Relaxed crystal structures

Si (Cmcm), relaxed in r2SCAN:
{"group": "Cmcm", "cell": {"a": 3.844, "b": 17.327, "c": 7.459}, "sites": [["Si", "8f", 0, 0.0572, 0.086], ["Si", "8f", 0, 0.6312, 0.0205], ["Si", "4c", 0, 0.7235, 0.25], ["Si", "4c", 0, 0.3015, 0.25]]}

Si (Imma), relaxed in r2SCAN:
{"group": "Imma", "cell": {"a": 3.848, "b": 7.531, "c": 28.29}, "sites": [["Si", "8h", 0, 0.0853, 0.0352], ["Si", "8h", 0, 0.5178, 0.5804], ["Si", "4e", 0, 0.25, 0.3649], ["Si", "4e", 0, 0.25, 0.6235], ["Si", "4e", 0, 0.25, 0.1819], ["Si", "4e", 0, 0.25, 0.8276], ["Si", "8h", 0, 0.9886, 0.226]]}

WSi2As4 (P-6m2), relaxed in r2SCAN:
{"group": "P-6m2", "cell": {"a": 3.591, "c": 14.24}, "sites": [["W", "1a", 0, 0, 0], ["As", "2h", "1/3", "2/3", 0.1044], ["Si", "2h", "1/3", "2/3", 0.2694], ["As", "2g", 0, 0, 0.3464]]}

WSi2As4 (R3m), relaxed in r2SCAN:
{"group": "R3m", "cell": {"a": 3.592, "c": 40.597}, "sites": [["W", "3a", 0, 0, 0], ["As", "3a", 0, 0, 0.3699], ["As", "3a", 0, 0, 0.2967], ["Si", "3a", 0, 0, 0.4278], ["Si", "3a", 0, 0, 0.2388], ["As", "3a", 0, 0, 0.1215], ["As", "3a", 0, 0, 0.8785]]}

BeSiSb2 (Pna21), relaxed in r2SCAN:
{"group": "Pna2_1", "cell": {"a": 7.086, "b": 8.185, "c": 6.771}, "sites": [["Be", "4a", 0.0857, 0.6245, 0], ["Si", "4a", 0.0819, 0.126, 0.0005], ["Sb", "4a", 0.0887, 0.1358, 0.385], ["Sb", "4a", 0.0776, 0.6138, 0.363]]}

BeSiSb2 (Pmma), relaxed in r2SCAN:
{"group": "Pmma", "cell": {"a": 4.102, "b": 4.135, "c": 11.53}, "sites": [["Si", "2e", 0.25, 0, 0.0546], ["Sb", "2f", 0.25, 0.5, 0.1928], ["Be", "2f", 0.25, 0.5, 0.6928], ["Sb", "2e", 0.25, 0, 0.5831]]}

BeSb2 (I41/amd), relaxed in r2SCAN:
{"group": "I4_1/amd", "origin": 1, "cell": {"a": 3.974, "c": 20.383}, "sites": [["Be", "4a", 0, 0, 0], ["Sb", "8e", 0, 0, 0.187]]}
